Relaxed structures from a DFT study of the reaction O-H* + O-MoF5* → (O)2MoF4* + HF (later ligand exchange; following O-H* + MoF6 → O-MoF5* + HF; the grafted Mo is bonded to one O of the surface) on hydroxylated α-Al2O3(0001), with 15.3 bridging OH per nm²

They can include metastable forms and reference structures, such as a clean host or a free molecule. Learned potentials proposed many of the starting structures, and made any amorphous part.

A slab (Al49F5H20MoO84), relaxed in r2SCAN+rVV10 with the first 35 atoms held:
159
Lattice="12.5758 0 0 -6.2879 10.891 0 0 0 22.5" pbc="T T F"
Al 0.001 0 6
Al 8.085 1.556 6
Al 3.594 3.112 6
Al -0.897 4.668 6
Al 7.187 6.224 6
Al 2.696 7.78 6
Al -1.796 9.335 6
O 11.002 0.59 6.137
O 1.299 1.069 6.137
O 3.871 1.453 6.137
O 6.511 2.146 6.137
O 9.383 2.625 6.137
O -0.621 3.009 6.137
O 2.019 3.702 6.137
O 4.892 4.181 6.137
O 7.464 4.565 6.137
O -2.472 5.258 6.137
O 0.401 5.737 6.137
O 2.972 6.121 6.137
O 5.612 6.814 6.137
O -4.091 7.293 6.137
O -1.519 7.677 6.137
O 1.121 8.369 6.137
O 3.994 8.848 6.137
O 6.565 9.233 6.137
O -3.37 9.925 6.137
O -0.498 10.404 6.137
O 2.074 10.789 6.137
Al 5.391 1.038 7.002
Al 0.899 2.594 7.002
Al 8.984 4.149 7.002
Al 4.492 5.705 7.002
Al 0.001 7.261 7.002
Al -4.491 8.817 7.002
Al 3.594 10.373 7.002
Al 2.695 0.517 7.284
Al 10.779 2.072 7.282
Al 6.292 3.63 7.281
Al 1.798 5.187 7.279
Al -2.697 6.743 7.277
Al 5.391 8.3 7.283
Al 0.901 9.856 7.279
O 4.277 0.07 8.282
O 6.79 0.559 8.277
O 9.599 0.931 8.277
O -0.212 1.622 8.281
O 2.297 2.125 8.295
O 5.111 2.494 8.287
O 7.869 3.174 8.28
O 10.379 3.667 8.272
O 0.622 4.046 8.291
O 3.379 4.725 8.287
O 5.886 5.217 8.285
O 8.697 5.597 8.274
O -1.121 6.291 8.267
O 1.401 6.782 8.275
O 4.204 7.149 8.279
O 6.972 7.844 8.275
O -3.091 8.341 8.273
O -0.285 8.715 8.277
O 2.477 9.4 8.276
O 4.994 9.894 8.276
O -4.773 10.271 8.277
Al -0.915 4.667 9.137
Al 8.091 1.55 9.156
Al 3.606 3.109 9.152
Al 7.189 6.223 9.15
Al 2.696 7.785 9.151
Al -1.801 9.339 9.152
Al -6.285 10.888 9.159
Al 5.401 1.031 9.618
Al 0.894 2.588 9.62
Al 8.972 4.142 9.613
Al 4.5 5.704 9.614
Al -0.013 7.288 9.59
Al -4.491 8.816 9.611
Al 3.597 10.368 9.616
O 0.166 5.649 10.42
O 5.809 6.704 10.45
O 8.313 7.181 10.45
O 3.811 8.727 10.449
O 8.364 0.114 10.462
O 11.191 0.476 10.466
O 1.119 0.966 10.469
O 3.867 1.673 10.459
O 6.699 2.036 10.468
O 9.201 2.514 10.466
O -0.626 3.234 10.456
O 2.226 3.621 10.529
O 4.679 4.085 10.528
O 7.459 4.786 10.462
O -2.297 5.138 10.462
O 2.967 6.297 10.464
O -1.521 7.9 10.455
O 1.318 8.231 10.464
O 6.571 9.46 10.457
O -3.18 9.81 10.462
O -0.671 10.29 10.467
Al 1.685 5.225 11.259
Al 2.696 0.494 11.397
Al 10.782 2.062 11.396
Al 6.305 3.641 11.413
Al -2.689 6.739 11.386
Al 5.41 8.301 11.4
Al 0.926 9.829 11.394
Al 12.554 0.009 11.743
Al 8.064 1.57 11.73
Al 3.602 3.069 11.729
Al -0.944 4.672 11.718
Al 7.191 6.252 11.716
Al 2.741 7.768 11.735
Al -1.8 9.345 11.722
O 0.649 4.233 12.502
O 6.948 0.423 12.611
O 9.606 1.099 12.568
O -0.419 1.54 12.623
O 2.447 1.982 12.592
H 0.34 2.146 12.648
O 5.147 2.641 12.555
O 7.659 3.097 12.627
O -2.039 3.547 12.618
O 6.014 5.156 12.568
O 8.719 5.757 12.559
O -1.311 6.203 12.609
O 1.66 6.568 12.564
H -0.584 6.846 12.633
O 4.275 7.368 12.581
O 6.805 7.776 12.595
O -2.935 8.219 12.594
H 7.554 8.392 12.629
O -0.259 8.845 12.566
O 2.285 9.282 12.614
O 5.121 9.776 12.58
O -4.762 10.429 12.567
O -2.21 10.86 12.619
H 4.832 0.579 12.658
H 8.405 3.716 12.68
H 4.581 6.457 12.69
H 3.048 9.882 12.676
O 3.306 4.383 13.231
H 0.756 4.425 13.439
H 5.346 9.418 13.442
H 7.323 0.158 13.454
H 9.78 1.318 13.483
H 2.758 1.743 13.472
H 5.38 2.708 13.481
H -1.669 3.275 13.461
H 6.207 4.948 13.487
H 8.868 5.984 13.476
H 1.812 6.471 13.506
H -2.598 7.957 13.453
H -0.096 9.101 13.474
H -4.591 10.625 13.488
Mo 3.317 4.451 14.99
F 3.462 2.581 15.086
F 1.443 4.314 15.097
F 5.174 4.592 15.114
F 3.104 6.288 15.086
F 3.301 4.378 16.864

A slab (Al49F5H20MoO84), relaxed in r2SCAN+rVV10 with the first 35 atoms held:
159
Lattice="12.5758 0 0 -6.2879 10.891 0 0 0 22.5" pbc="T T F"
Al 0.001 0 6
Al 8.085 1.556 6
Al 3.594 3.112 6
Al -0.897 4.668 6
Al 7.187 6.224 6
Al 2.696 7.78 6
Al -1.796 9.335 6
O 11.002 0.59 6.137
O 1.299 1.069 6.137
O 3.871 1.453 6.137
O 6.511 2.146 6.137
O 9.383 2.625 6.137
O -0.621 3.009 6.137
O 2.019 3.702 6.137
O 4.892 4.181 6.137
O 7.464 4.565 6.137
O -2.472 5.258 6.137
O 0.401 5.737 6.137
O 2.972 6.121 6.137
O 5.612 6.814 6.137
O -4.091 7.293 6.137
O -1.519 7.677 6.137
O 1.121 8.369 6.137
O 3.994 8.848 6.137
O 6.565 9.233 6.137
O -3.37 9.925 6.137
O -0.498 10.404 6.137
O 2.074 10.789 6.137
Al 5.391 1.038 7.002
Al 0.899 2.594 7.002
Al 8.984 4.149 7.002
Al 4.492 5.705 7.002
Al 0.001 7.261 7.002
Al -4.491 8.817 7.002
Al 3.594 10.373 7.002
Al 2.695 0.517 7.284
Al 10.779 2.072 7.281
Al 6.292 3.63 7.283
Al 1.797 5.187 7.278
Al -2.697 6.743 7.278
Al 5.392 8.299 7.282
Al 0.9 9.857 7.279
O 4.277 0.071 8.282
O 6.79 0.559 8.277
O 9.599 0.929 8.277
O -0.213 1.622 8.281
O 2.297 2.126 8.295
O 5.109 2.494 8.287
O 7.87 3.172 8.277
O 10.381 3.667 8.271
O 0.62 4.046 8.29
O 3.377 4.727 8.287
O 5.885 5.219 8.285
O 8.697 5.597 8.274
O -1.121 6.292 8.266
O 1.399 6.782 8.275
O 4.203 7.151 8.277
O 6.974 7.843 8.275
O -3.09 8.341 8.274
O -0.285 8.715 8.278
O 2.479 9.399 8.277
O 4.994 9.893 8.277
O -4.772 10.271 8.275
Al -0.917 4.668 9.137
Al 2.694 7.783 9.146
Al 8.09 1.551 9.157
Al 3.606 3.111 9.153
Al 7.19 6.22 9.157
Al -1.801 9.341 9.153
Al -6.283 10.888 9.154
Al 5.402 1.034 9.62
Al 0.893 2.588 9.619
Al 8.97 4.141 9.616
Al 4.501 5.705 9.612
Al -0.016 7.289 9.59
Al -4.488 8.811 9.61
Al 3.597 10.368 9.615
O 0.165 5.646 10.415
O 5.806 6.71 10.443
O 8.365 0.109 10.464
O 11.191 0.473 10.467
O 1.118 0.962 10.464
O 3.866 1.674 10.461
O 6.698 2.035 10.467
O 9.205 2.51 10.461
O -0.621 3.234 10.462
O 2.222 3.624 10.528
O 4.67 4.089 10.526
O 7.46 4.781 10.46
O -2.296 5.137 10.461
O 2.967 6.308 10.463
O 8.308 7.18 10.457
O -1.522 7.9 10.459
O 1.317 8.24 10.462
O 3.818 8.724 10.458
O 6.573 9.46 10.455
O -3.181 9.81 10.462
O -0.673 10.29 10.467
Al 1.685 5.225 11.252
Al 2.696 0.492 11.4
Al 10.779 2.063 11.398
Al 6.301 3.644 11.434
Al -2.696 6.737 11.392
Al 5.423 8.296 11.381
Al 0.921 9.834 11.396
Al 12.555 0.015 11.731
Al 8.064 1.573 11.727
Al 3.607 3.062 11.728
Al -0.943 4.673 11.718
Al 7.186 6.227 11.735
Al 2.727 7.772 11.724
Al -1.802 9.347 11.724
O 0.649 4.244 12.53
O 1.661 6.567 12.539
O 4.278 7.282 12.531
O 6.948 0.419 12.602
O 9.606 1.093 12.568
O -0.419 1.539 12.622
O 2.431 1.987 12.567
H 0.337 2.149 12.647
O 5.139 2.632 12.568
O 7.661 3.088 12.615
O -2.034 3.547 12.62
O 6.057 5.118 12.605
H 5.199 5.567 12.622
O 8.726 5.753 12.552
O -1.308 6.207 12.608
H -0.598 6.869 12.616
O 6.788 7.768 12.602
O -2.941 8.221 12.594
H 7.546 8.374 12.636
O -0.261 8.844 12.572
O 2.289 9.275 12.629
O 5.138 9.768 12.596
O -4.768 10.428 12.567
O -2.216 10.86 12.621
H 4.809 0.6 12.677
H 8.387 3.724 12.702
H 3.04 9.891 12.68
O 3.33 4.385 13.228
H 0.735 4.551 13.437
H 5.484 9.483 13.445
H 7.299 0.184 13.464
H 9.766 1.336 13.48
H 2.62 1.805 13.491
H 5.384 2.884 13.465
H -1.661 3.273 13.462
H 8.84 5.922 13.487
H 1.578 6.443 13.486
H 4.401 7.434 13.47
H -2.62 7.955 13.458
H -0.111 9.124 13.476
H -4.581 10.627 13.484
Mo 3.333 4.513 14.983
F 1.598 5.298 14.987
F 4.047 6.225 15.058
F 2.531 2.829 15.157
F 5.003 3.732 15.167
F 3.22 4.566 16.856

A slab (Al49F5H20MoO84), relaxed in r2SCAN+rVV10 with the first 35 atoms held:
159
Lattice="12.5758 0 0 -6.2879 10.891 0 0 0 22.5" pbc="T T F"
Al 0.001 0 6
Al 8.085 1.556 6
Al 3.594 3.112 6
Al -0.897 4.668 6
Al 7.187 6.224 6
Al 2.696 7.78 6
Al -1.796 9.335 6
O 11.002 0.59 6.137
O 1.299 1.069 6.137
O 3.871 1.453 6.137
O 6.511 2.146 6.137
O 9.383 2.625 6.137
O -0.621 3.009 6.137
O 2.019 3.702 6.137
O 4.892 4.181 6.137
O 7.464 4.565 6.137
O -2.472 5.258 6.137
O 0.401 5.737 6.137
O 2.972 6.121 6.137
O 5.612 6.814 6.137
O -4.091 7.293 6.137
O -1.519 7.677 6.137
O 1.121 8.369 6.137
O 3.994 8.848 6.137
O 6.565 9.233 6.137
O -3.37 9.925 6.137
O -0.498 10.404 6.137
O 2.074 10.788 6.137
Al 5.39 1.038 7.002
Al 0.899 2.594 7.002
Al 8.984 4.149 7.002
Al 4.492 5.705 7.002
Al 0.001 7.261 7.002
Al -4.49 8.817 7.002
Al 3.594 10.373 7.002
Al 2.695 0.517 7.284
Al 10.779 2.072 7.282
Al 6.292 3.63 7.282
Al 1.798 5.188 7.279
Al -2.696 6.743 7.277
Al 5.391 8.3 7.284
Al 0.901 9.856 7.279
O 4.277 0.07 8.281
O 6.789 0.559 8.277
O 9.6 0.931 8.277
O -0.212 1.623 8.281
O 2.297 2.125 8.294
O 5.111 2.495 8.287
O 7.869 3.174 8.281
O 10.38 3.667 8.273
O 0.621 4.046 8.291
O 3.379 4.725 8.287
O 5.886 5.218 8.286
O 8.697 5.596 8.275
O -1.122 6.291 8.267
O 1.4 6.782 8.276
O 4.205 7.149 8.28
O 6.971 7.843 8.276
O -3.091 8.341 8.273
O -0.285 8.714 8.277
O 2.477 9.4 8.275
O 4.994 9.894 8.276
O -4.772 10.27 8.276
Al -0.915 4.667 9.137
Al 8.091 1.549 9.156
Al 3.606 3.109 9.151
Al 7.189 6.222 9.152
Al 2.696 7.786 9.153
Al -1.801 9.339 9.152
Al -6.284 10.888 9.159
Al 5.401 1.031 9.618
Al 0.894 2.586 9.62
Al 8.971 4.141 9.614
Al 4.5 5.706 9.616
Al -0.012 7.288 9.59
Al -4.491 8.815 9.611
Al 3.598 10.369 9.616
O 0.163 5.646 10.418
O 3.812 8.729 10.449
O 8.365 0.113 10.462
O 11.192 0.477 10.465
O 1.118 0.963 10.466
O 3.867 1.675 10.457
O 6.7 2.034 10.467
O 9.201 2.514 10.467
O -0.621 3.235 10.463
O 2.225 3.624 10.526
O 4.68 4.089 10.529
O 7.458 4.784 10.466
O -2.298 5.136 10.463
O 2.966 6.3 10.464
O 5.809 6.699 10.457
O 8.312 7.18 10.45
O -1.521 7.899 10.457
O 1.317 8.233 10.464
O 6.571 9.46 10.456
O -3.179 9.809 10.461
O -0.671 10.289 10.466
Al 1.685 5.224 11.251
Al 2.696 0.494 11.4
Al 10.781 2.062 11.397
Al 6.304 3.635 11.411
Al -2.693 6.738 11.385
Al 5.413 8.304 11.4
Al 0.927 9.827 11.393
Al 12.556 0.012 11.743
Al 8.064 1.568 11.73
Al 3.607 3.067 11.727
Al -0.942 4.673 11.718
Al 7.187 6.249 11.72
Al 2.745 7.768 11.74
Al -1.799 9.347 11.72
O 0.649 4.241 12.529
O 1.679 6.555 12.549
O 6.949 0.419 12.61
O 9.606 1.1 12.568
O -0.418 1.544 12.623
O 2.436 1.987 12.563
H 0.338 2.154 12.643
O 5.148 2.628 12.551
O 7.661 3.096 12.625
O -2.04 3.551 12.618
O 6.023 5.146 12.599
O 8.719 5.758 12.561
O -1.31 6.206 12.609
H -0.601 6.869 12.62
O 4.281 7.382 12.574
O 6.807 7.776 12.595
O -2.937 8.22 12.592
H 7.559 8.389 12.627
O -0.26 8.841 12.57
O 2.283 9.281 12.617
O 5.123 9.781 12.58
O -4.762 10.431 12.566
O -2.211 10.859 12.619
H 4.821 0.59 12.665
H 8.413 3.709 12.673
H 4.583 6.48 12.737
H 3.047 9.879 12.678
O 3.335 4.378 13.222
H 0.741 4.544 13.437
H 5.348 9.42 13.441
H 7.326 0.159 13.454
H 9.781 1.311 13.484
H 2.628 1.807 13.488
H 5.368 2.772 13.475
H -1.671 3.274 13.46
H 6.295 4.898 13.487
H 8.873 5.988 13.477
H 1.611 6.452 13.499
H -2.605 7.963 13.455
H -0.111 9.127 13.472
H -4.584 10.614 13.489
Mo 3.373 4.497 14.976
F 1.608 5.184 15.024
F 2.737 2.737 15.139
F 5.128 3.844 15.083
F 4.025 6.209 15.087
F 3.3 4.462 16.851

A slab (Al49F4H19MoO84), relaxed in r2SCAN+rVV10 with the first 35 atoms held:
157
Lattice="12.5758 0 0 -6.2879 10.891 0 0 0 22.5" pbc="T T F"
Al 0.001 0 6
Al 8.085 1.556 6
Al 3.594 3.112 6
Al -0.897 4.668 6
Al 7.187 6.224 6
Al 2.696 7.78 6
Al -1.796 9.335 6
O 11.002 0.59 6.137
O 1.299 1.069 6.137
O 3.871 1.453 6.137
O 6.511 2.146 6.137
O 9.383 2.625 6.137
O -0.621 3.009 6.137
O 2.019 3.702 6.137
O 4.892 4.181 6.137
O 7.464 4.565 6.137
O -2.472 5.258 6.137
O 0.401 5.737 6.137
O 2.972 6.121 6.137
O 5.612 6.814 6.137
O -4.091 7.293 6.137
O -1.519 7.677 6.137
O 1.121 8.369 6.137
O 3.994 8.848 6.137
O 6.565 9.233 6.137
O -3.37 9.925 6.137
O -0.498 10.404 6.137
O 2.074 10.788 6.137
Al 5.39 1.038 7.002
Al 0.899 2.594 7.002
Al 8.984 4.149 7.002
Al 4.492 5.705 7.002
Al 0.001 7.261 7.002
Al -4.49 8.817 7.002
Al 3.594 10.373 7.002
Al 2.694 0.514 7.28
Al 10.78 2.074 7.283
Al 6.292 3.633 7.277
Al 1.795 5.19 7.278
Al -2.694 6.742 7.283
Al 5.391 8.3 7.283
Al 0.899 9.852 7.283
O 4.277 0.061 8.284
O 6.788 0.558 8.284
O 9.596 0.935 8.285
O -0.213 1.621 8.284
O 2.3 2.114 8.278
O 5.108 2.483 8.272
O 7.865 3.174 8.285
O 10.381 3.666 8.28
O 0.616 4.042 8.279
O 3.376 4.736 8.27
O 5.89 5.228 8.275
O 8.699 5.597 8.277
O -1.112 6.287 8.278
O 1.402 6.785 8.277
O 4.206 7.159 8.278
O 6.969 7.848 8.276
O -3.093 8.337 8.275
O -0.284 8.712 8.282
O 2.477 9.406 8.286
O 4.991 9.898 8.28
O -4.773 10.27 8.279
Al 3.599 3.116 9.111
Al 8.088 1.554 9.155
Al -0.898 4.666 9.152
Al 7.189 6.232 9.155
Al 2.697 7.783 9.156
Al -1.801 9.323 9.16
Al -6.284 10.888 9.159
Al 5.386 1.016 9.604
Al 0.893 2.589 9.614
Al 8.986 4.154 9.613
Al 4.496 5.716 9.608
Al -0.003 7.264 9.612
Al -4.496 8.812 9.617
Al 3.593 10.379 9.623
O 4.701 4.051 10.429
O 7.446 4.79 10.447
O 8.351 0.131 10.482
O 11.181 0.49 10.478
O 1.122 0.967 10.475
O 3.869 1.653 10.465
O 6.675 2.03 10.477
O 9.181 2.525 10.48
O -0.613 3.234 10.471
O 2.21 3.607 10.458
O -2.277 5.136 10.463
O 0.231 5.633 10.456
O 2.985 6.341 10.462
O 5.796 6.708 10.46
O 8.296 7.179 10.452
O -1.527 7.887 10.462
O 1.312 8.251 10.469
O 3.809 8.747 10.472
O 6.563 9.468 10.461
O -3.187 9.801 10.472
O -0.686 10.29 10.475
Al 6.293 3.648 11.306
Al 2.699 0.484 11.416
Al 10.778 2.089 11.412
Al 1.806 5.216 11.368
Al -2.704 6.709 11.417
Al 5.405 8.305 11.397
Al 0.895 9.846 11.385
Al 3.539 3.069 11.637
Al 12.555 0.03 11.735
Al 8.063 1.596 11.737
Al -0.875 4.691 11.724
Al 7.182 6.247 11.742
Al 2.69 7.804 11.738
Al -1.832 9.294 11.738
O 5.93 5.125 12.546
H 4.928 0.402 12.636
O 6.883 0.495 12.638
O 9.586 1.127 12.594
O -0.429 1.551 12.633
O 2.461 1.992 12.593
O 5.062 2.874 12.645
O 7.628 3.151 12.561
O -2.031 3.591 12.598
O 0.688 4.224 12.568
O 3.348 4.633 12.578
O 8.697 5.799 12.591
O -1.29 6.204 12.606
O 1.618 6.632 12.619
H -0.554 6.835 12.638
O 4.234 7.349 12.592
O 6.767 7.771 12.595
O -2.976 8.187 12.589
O -0.264 8.875 12.555
O 2.259 9.341 12.621
O 5.14 9.791 12.611
O -4.767 10.44 12.581
O -2.209 10.829 12.638
H 0.317 2.172 12.672
H 8.884 4.854 12.693
H 7.538 8.358 12.662
H 3.017 9.948 12.659
H 5.381 2.151 13.193
H 7.251 0.167 13.464
H 9.786 1.337 13.505
H 2.761 1.879 13.499
H 7.329 3.27 13.472
H -1.742 3.367 13.484
H 0.822 4.509 13.474
H 2.026 6.395 13.467
H 4.362 7.628 13.502
H -2.778 7.842 13.462
H -0.075 8.98 13.487
H 5.504 9.509 13.454
H -4.599 10.671 13.495
Mo 4.669 4.818 13.858
F 3.234 5.835 14.685
F 3.776 3.435 14.815
F 6.094 3.855 14.751
F 5.498 6.225 14.762

A slab (Al49F4H19MoO84), relaxed in r2SCAN+rVV10 with the first 35 atoms held:
157
Lattice="12.5758 0 0 -6.2879 10.891 0 0 0 22.5" pbc="T T F"
Al 0.001 0 6
Al 8.085 1.556 6
Al 3.594 3.112 6
Al -0.897 4.668 6
Al 7.187 6.224 6
Al 2.696 7.78 6
Al -1.796 9.335 6
O 11.002 0.59 6.137
O 1.299 1.069 6.137
O 3.871 1.453 6.137
O 6.511 2.146 6.137
O 9.383 2.625 6.137
O -0.621 3.009 6.137
O 2.019 3.702 6.137
O 4.892 4.181 6.137
O 7.464 4.565 6.137
O -2.472 5.258 6.137
O 0.401 5.737 6.137
O 2.972 6.121 6.137
O 5.612 6.814 6.137
O -4.091 7.293 6.137
O -1.519 7.677 6.137
O 1.121 8.369 6.137
O 3.994 8.848 6.137
O 6.565 9.233 6.137
O -3.37 9.925 6.137
O -0.498 10.404 6.137
O 2.074 10.788 6.137
Al 5.39 1.038 7.002
Al 0.899 2.594 7.002
Al 8.984 4.149 7.002
Al 4.492 5.705 7.002
Al 0.001 7.261 7.002
Al -4.49 8.817 7.002
Al 3.594 10.373 7.002
Al 2.694 0.516 7.28
Al 10.781 2.075 7.283
Al 6.29 3.633 7.277
Al 1.796 5.189 7.279
Al -2.694 6.742 7.282
Al 5.389 8.3 7.282
Al 0.899 9.853 7.282
O 4.276 0.062 8.283
O 6.788 0.558 8.281
O 9.596 0.933 8.279
O -0.213 1.622 8.283
O 2.301 2.114 8.278
O 5.106 2.483 8.271
O 7.864 3.178 8.285
O 10.382 3.67 8.279
O 0.617 4.044 8.28
O 3.378 4.735 8.272
O 5.891 5.228 8.277
O 8.699 5.598 8.281
O -1.114 6.286 8.281
O 1.4 6.783 8.278
O 4.206 7.158 8.277
O 6.971 7.847 8.279
O -3.093 8.336 8.277
O -0.285 8.711 8.28
O 2.477 9.404 8.283
O 4.992 9.897 8.279
O -4.773 10.269 8.278
Al 3.6 3.115 9.118
Al 8.087 1.555 9.15
Al -0.897 4.665 9.156
Al 7.188 6.23 9.152
Al 2.696 7.782 9.155
Al -1.8 9.326 9.154
Al -6.285 10.889 9.157
Al 5.387 1.021 9.605
Al 0.897 2.59 9.615
Al 8.984 4.153 9.614
Al 4.492 5.711 9.612
Al -0.003 7.261 9.614
Al -4.496 8.814 9.616
Al 3.591 10.378 9.618
O 4.711 4.051 10.436
O 8.35 0.129 10.472
O 11.185 0.485 10.471
O 1.123 0.965 10.473
O 3.872 1.655 10.469
O 6.673 2.031 10.473
O 9.195 2.519 10.46
O -0.614 3.234 10.469
O 2.213 3.605 10.457
O 7.45 4.802 10.463
O -2.285 5.137 10.473
O 0.22 5.632 10.466
O 2.978 6.344 10.459
O 5.791 6.716 10.458
O 8.298 7.18 10.465
O -1.528 7.886 10.465
O 1.307 8.253 10.467
O 3.804 8.749 10.468
O 6.564 9.465 10.461
O -3.188 9.802 10.472
O -0.687 10.288 10.469
Al 6.303 3.647 11.342
Al 2.7 0.491 11.419
Al 10.782 2.078 11.402
Al 1.805 5.21 11.375
Al -2.703 6.714 11.408
Al 5.39 8.314 11.395
Al 0.895 9.85 11.386
Al 3.552 3.074 11.649
Al -0.017 0.027 11.731
Al 8.066 1.592 11.72
Al -0.893 4.68 11.735
Al 7.147 6.262 11.73
Al 2.678 7.802 11.736
Al -1.825 9.31 11.724
H 4.907 0.439 12.647
O 6.882 0.493 12.616
O 9.589 1.114 12.578
O -0.42 1.546 12.629
O 2.461 1.995 12.59
O 7.624 3.115 12.572
O -2.03 3.559 12.608
O 0.675 4.222 12.57
O 3.341 4.647 12.558
O 5.933 5.142 12.569
O 8.665 5.745 12.57
O -1.32 6.193 12.629
O 1.603 6.634 12.616
O 4.224 7.355 12.585
O 6.762 7.783 12.601
O -2.958 8.195 12.605
H 7.521 8.387 12.648
O -0.269 8.872 12.558
O 2.254 9.34 12.619
O 5.136 9.796 12.606
O -4.766 10.435 12.582
O -2.211 10.833 12.635
H 0.328 2.166 12.66
O 5.079 2.887 12.662
H 8.331 3.769 12.691
H -0.58 6.821 12.664
H 3.01 9.95 12.659
H 5.474 2.241 13.256
H 7.243 0.211 13.461
H 9.754 1.348 13.491
H 2.755 1.912 13.503
H -1.688 3.295 13.465
H 0.831 4.481 13.481
H 8.775 5.931 13.503
H 2.006 6.401 13.468
H 4.357 7.625 13.498
H -2.638 7.936 13.472
H -0.074 9.028 13.482
H 5.492 9.516 13.454
H -4.603 10.688 13.491
Mo 4.644 4.849 13.867
F 3.205 5.86 14.686
F 5.461 6.305 14.735
F 3.659 3.452 14.751
F 5.942 3.927 14.871

A slab (Al49F4H19MoO84), relaxed in r2SCAN+rVV10 with the first 35 atoms held:
157
Lattice="12.5758 0 0 -6.2879 10.891 0 0 0 22.5" pbc="T T F"
Al 0.001 0 6
Al 8.085 1.556 6
Al 3.594 3.112 6
Al -0.897 4.668 6
Al 7.187 6.224 6
Al 2.696 7.78 6
Al -1.796 9.335 6
O 11.002 0.59 6.137
O 1.299 1.069 6.137
O 3.871 1.453 6.137
O 6.511 2.146 6.137
O 9.383 2.625 6.137
O -0.621 3.009 6.137
O 2.019 3.702 6.137
O 4.892 4.181 6.137
O 7.464 4.565 6.137
O -2.472 5.258 6.137
O 0.401 5.737 6.137
O 2.972 6.121 6.137
O 5.612 6.814 6.137
O -4.091 7.293 6.137
O -1.519 7.677 6.137
O 1.121 8.369 6.137
O 3.994 8.848 6.137
O 6.565 9.233 6.137
O -3.37 9.925 6.137
O -0.498 10.404 6.137
O 2.074 10.788 6.137
Al 5.39 1.038 7.002
Al 0.899 2.594 7.002
Al 8.984 4.149 7.002
Al 4.492 5.705 7.002
Al 0.001 7.261 7.002
Al -4.49 8.817 7.002
Al 3.594 10.373 7.002
Al 2.694 0.516 7.281
Al 10.781 2.075 7.283
Al 6.29 3.633 7.278
Al 1.795 5.189 7.279
Al -2.694 6.742 7.282
Al 5.389 8.3 7.282
Al 0.899 9.852 7.282
O 4.275 0.062 8.283
O 6.788 0.558 8.28
O 9.596 0.933 8.279
O -0.213 1.622 8.283
O 2.301 2.115 8.278
O 5.106 2.483 8.271
O 7.864 3.178 8.285
O 10.382 3.67 8.279
O 0.617 4.044 8.28
O 3.378 4.735 8.272
O 5.891 5.228 8.277
O 8.698 5.598 8.28
O -1.114 6.286 8.281
O 1.4 6.783 8.278
O 4.206 7.158 8.277
O 6.97 7.848 8.279
O -3.093 8.336 8.277
O -0.285 8.71 8.28
O 2.477 9.404 8.282
O 4.992 9.897 8.279
O -4.773 10.269 8.278
Al 3.6 3.115 9.118
Al 8.087 1.555 9.15
Al -0.897 4.664 9.156
Al 7.187 6.23 9.151
Al 2.696 7.782 9.155
Al -1.8 9.326 9.154
Al -6.285 10.889 9.157
Al 5.387 1.021 9.605
Al 0.896 2.59 9.615
Al 8.984 4.153 9.614
Al 4.492 5.711 9.612
Al -0.003 7.261 9.614
Al -4.496 8.814 9.616
Al 3.591 10.378 9.618
O 4.711 4.051 10.435
O 8.35 0.128 10.471
O 11.185 0.485 10.471
O 1.123 0.965 10.473
O 3.872 1.655 10.469
O 6.673 2.031 10.472
O 9.195 2.519 10.46
O -0.614 3.233 10.469
O 2.213 3.605 10.457
O 7.45 4.802 10.463
O -2.286 5.137 10.473
O 0.22 5.632 10.466
O 2.978 6.343 10.459
O 5.791 6.716 10.458
O 8.298 7.18 10.464
O -1.528 7.885 10.465
O 1.307 8.253 10.467
O 3.804 8.749 10.467
O 6.564 9.465 10.461
O -3.188 9.802 10.472
O -0.687 10.288 10.468
Al 6.303 3.647 11.341
Al 2.7 0.491 11.42
Al 10.782 2.077 11.403
Al 1.805 5.21 11.375
Al -2.703 6.714 11.408
Al 5.39 8.314 11.395
Al 0.895 9.85 11.386
Al 3.551 3.074 11.648
Al 12.559 0.026 11.731
Al 8.066 1.592 11.719
Al -0.894 4.68 11.735
Al 7.147 6.262 11.73
Al 2.678 7.803 11.737
Al -1.825 9.31 11.724
H 4.907 0.438 12.648
O 6.882 0.493 12.615
O 9.588 1.114 12.578
O -0.42 1.545 12.629
O 2.461 1.995 12.59
O 7.623 3.115 12.571
O -2.029 3.559 12.608
O 0.675 4.222 12.57
O 3.341 4.647 12.557
O 5.932 5.142 12.569
O 8.664 5.745 12.57
O -1.32 6.193 12.629
O 1.603 6.634 12.616
O 4.225 7.356 12.585
O 6.762 7.783 12.601
O -2.957 8.194 12.605
H 7.521 8.386 12.649
O -0.269 8.871 12.558
O 2.254 9.34 12.619
O 5.136 9.796 12.606
O -4.765 10.435 12.582
O -2.211 10.833 12.635
H 0.328 2.165 12.659
O 5.079 2.888 12.661
H 8.329 3.77 12.694
H -0.579 6.82 12.663
H 3.009 9.951 12.659
H 5.473 2.242 13.256
H 7.243 0.21 13.46
H 9.753 1.35 13.491
H 2.755 1.914 13.503
H -1.688 3.296 13.466
H 0.832 4.48 13.481
H 8.772 5.936 13.503
H 2.005 6.401 13.468
H 4.359 7.623 13.498
H -2.633 7.934 13.47
H -0.073 9.026 13.481
H 5.488 9.518 13.455
H -4.602 10.688 13.491
Mo 4.645 4.848 13.867
F 3.206 5.86 14.686
F 5.463 6.304 14.734
F 3.66 3.451 14.751
F 5.943 3.926 14.87
